Relaxed point defects in AlSbSi2Te6As8 (R3)

Each is one defect in a periodic cell, named by the atoms that it adds and removes. Nearby atoms may have rearranged, and its site needn't be the most stable one. Unless it was free, the lattice is the bulk crystal's, which may come from another functional.

One interstitial H atom (Al3As24HSb3Si6Te18, charge +1), relaxed in r2SCAN+rVV10:
55
Lattice="-10.6165 -6.1294 0 -10.6165 6.1294 0 -3.5388 -2.0431 -12.438" pbc="T T T"
Si -17.687 -2.048 -11.303
Si -10.607 -2.047 -11.317
Si -14.141 4.086 -11.282
Te -15.195 -5.993 -10.598
Te -19.051 -4.061 -10.631
Te -11.988 -4.045 -10.634
Te -22.331 -2.238 -10.584
Te -15.268 -2.232 -10.596
Te -8.192 -2.236 -10.6
Te -18.734 0.128 -10.589
Te -11.648 0.13 -10.606
Te -15.519 2.081 -10.618
H -21.138 -1.972 -7.871
As -15.937 -5.042 -6.958
As -14.065 -2.044 -6.995
As -10.595 -1.993 -6.985
As -7.005 -2.024 -6.993
As -3.526 -1.989 -7.003
As -15.928 0.967 -6.978
As -12.398 1.082 -6.966
As -12.352 -5.159 -6.901
As -8.868 -5.052 -6.886
As -17.674 -1.992 -6.938
As -8.834 0.985 -6.922
As -21.167 -2.034 -6.341
As -12.325 -3.069 -5.578
As -15.856 -2.995 -5.58
As -8.801 -2.956 -5.575
As -14.134 -0.017 -5.581
As -10.661 0.027 -5.553
As -3.587 0.019 -5.557
As -15.875 3.027 -5.618
As -17.699 0.039 -5.523
As -7.03 -0.02 -5.546
As -12.559 3.035 -5.467
As -10.592 -5.951 -5.351
As -8.619 2.942 -5.434
Te -9.559 -3.944 -1.872
Te -12.804 -2.004 -1.855
Te -5.725 -2.011 -1.855
Te -6.018 2.177 -1.888
Te -16.582 -0.177 -1.834
Te -9.506 -0.171 -1.849
Te -2.41 -0.183 -1.833
Te -13.103 2.181 -1.848
Te -9.263 4.131 -1.838
Si -14.158 -0.003 -1.151
Si -7.079 0.001 -1.166
Si -10.605 -6.119 -1.133
Sb -7.074 -4.085 -0.006
Al -17.671 -2.056 -0.018
Al -10.613 -2.04 -0.022
Al -3.538 -2.043 -0.005
Sb -10.62 2.031 0.001
Sb -3.537 2.03 -0.017

One interstitial H atom (Al3As24HSb3Si6Te18, charge -1), loosely relaxed in r2SCAN+rVV10:
55
Lattice="-10.6165 -6.1294 0 -10.6165 6.1294 0 -3.5388 -2.0431 -12.438" pbc="T T T"
Si -10.616 -2.048 -11.392
Si -14.135 4.083 -11.357
Si -17.689 -2.059 -10.859
Te -15.198 -6.006 -10.652
Te -19.119 -4.279 -10.709
Te -11.957 -4.07 -10.716
Te -15.094 -2.237 -10.684
Te -8.199 -2.185 -10.669
Te -11.712 0.096 -10.668
Te -18.838 0.317 -10.692
Te -15.523 2.085 -10.675
Te -22.332 -2.219 -10.61
H -17.738 -2.043 -9.384
As -10.628 -2.032 -6.976
As -7.012 -2.026 -6.958
As -3.53 -2.02 -6.975
As -12.37 -5.161 -6.888
As -15.971 -5.031 -6.895
As -14.105 -2.039 -6.901
As -15.955 0.94 -6.888
As -8.839 0.999 -6.886
As -12.436 1.078 -6.94
As -8.87 -5.088 -6.845
As -21.145 -2.041 -6.84
As -17.71 -2.016 -6.746
As -8.825 -2.976 -5.568
As -10.683 0.003 -5.573
As -3.595 0.002 -5.553
As -15.882 3.029 -5.58
As -12.336 -3.097 -5.535
As -15.857 -3.023 -5.457
As -14.135 -0.001 -5.497
As -7.064 -0.027 -5.5
As -12.392 3.112 -5.542
As -21.231 -0.007 -5.434
As -17.734 0.062 -5.404
As -8.843 2.98 -5.409
Te -9.598 -3.944 -1.953
Te -5.744 -1.995 -1.938
Te -9.512 -0.169 -1.936
Te -2.4 -0.241 -1.932
Te -6.035 2.173 -1.945
Te -9.239 4.152 -1.886
Te -12.831 -1.918 -1.795
Te -13.177 2.117 -1.793
Te -16.503 -0.226 -1.742
Si -10.618 -6.123 -1.211
Si -7.096 0.003 -1.238
Si -14.16 -0.006 -0.786
Sb -14.186 -4.081 -0.075
Al -10.606 -2.057 -0.086
Al -3.554 -2.02 -0.072
Sb -17.652 2.044 -0.052
Sb -10.644 2.001 -0.059
Al -7.091 4.056 -0.029

One interstitial H atom (Al3As24HSb3Si6Te18, atomic moments summing to 0.6 μB), loosely relaxed in r2SCAN+rVV10:
55
Lattice="-10.6165 -6.1294 0 -10.6165 6.1294 0 -3.5388 -2.0431 -12.438" pbc="T T T"
Si -10.623 -2.047 -11.391
Si -14.146 4.08 -11.348
Si -17.687 -2.053 -10.823
Te -15.209 -6.008 -10.653
Te -19.132 -4.218 -10.683
Te -12.004 -4.034 -10.686
Te -15.088 -2.263 -10.657
Te -8.215 -2.257 -10.657
Te -11.666 0.122 -10.654
Te -18.818 0.286 -10.652
Te -15.531 2.085 -10.672
Te -22.347 -2.225 -10.607
H -17.706 -2.036 -9.297
As -10.625 -2.028 -6.971
As -7.012 -2.026 -6.96
As -3.527 -2.016 -6.964
As -12.367 -5.163 -6.875
As -15.964 -5.053 -6.913
As -8.889 -5.076 -6.86
As -21.165 -2.029 -6.85
As -14.086 -2.045 -6.921
As -15.937 0.955 -6.928
As -8.843 0.978 -6.902
As -12.426 1.084 -6.947
As -17.708 -2.02 -6.826
As -8.821 -2.974 -5.568
As -10.684 0.005 -5.57
As -15.883 3.024 -5.586
As -12.332 -3.093 -5.533
As -15.872 -3.018 -5.522
As -17.724 0.048 -5.479
As -14.136 -0.003 -5.526
As -7.061 -0.026 -5.508
As -3.596 0.004 -5.542
As -8.826 2.987 -5.475
As -12.392 3.109 -5.537
As -21.224 -0.007 -5.428
Te -9.579 -3.947 -1.941
Te -5.75 -2.007 -1.923
Te -9.515 -0.167 -1.929
Te -2.412 -0.215 -1.911
Te -6.022 2.177 -1.949
Te -9.251 4.146 -1.895
Te -12.874 -1.953 -1.775
Te -13.14 2.099 -1.788
Te -16.506 -0.17 -1.716
Si -10.618 -6.123 -1.2
Si -7.094 0.005 -1.239
Si -14.151 -0.002 -0.781
Al -10.617 -2.073 -0.103
Al -3.542 -2.035 -0.086
Sb -10.614 2.016 -0.051
Sb -3.576 2.013 -0.055
Sb -7.076 -4.07 -0.023
Al -7.101 4.08 -0.049
